Relaxed surfaces of Mg2OS (Pmmn)

Miller indices refer to the conventional cell with roughly a = 3.6 Å, b = 4.0 Å, c = 7.9 Å. A slab's termination, or an adsorbate's site, needn't be the most stable one. Unless it was free, the lattice is the bulk crystal's, which may come from another functional.

A (001) slab (8 Mg, 4 O and 4 S atoms), relaxed in r2SCAN:
16
Lattice="3.5258 0 0 0 3.9938 0 0 0 27.5507" pbc="T T F"
S 0.881 0.998 7.079
Mg 2.644 2.995 7.207
O 2.644 2.995 9.208
Mg 2.644 0.998 9.368
Mg 0.881 2.995 10.31
O 0.881 0.998 10.483
Mg 0.881 0.998 12.519
S 2.644 2.995 12.489
Mg 2.644 2.995 15.032
S 0.881 0.998 15.061
O 2.644 2.995 17.068
Mg 2.644 0.998 17.241
Mg 0.881 2.995 18.183
O 0.881 0.998 18.343
Mg 0.881 0.998 20.344
S 2.644 2.995 20.472
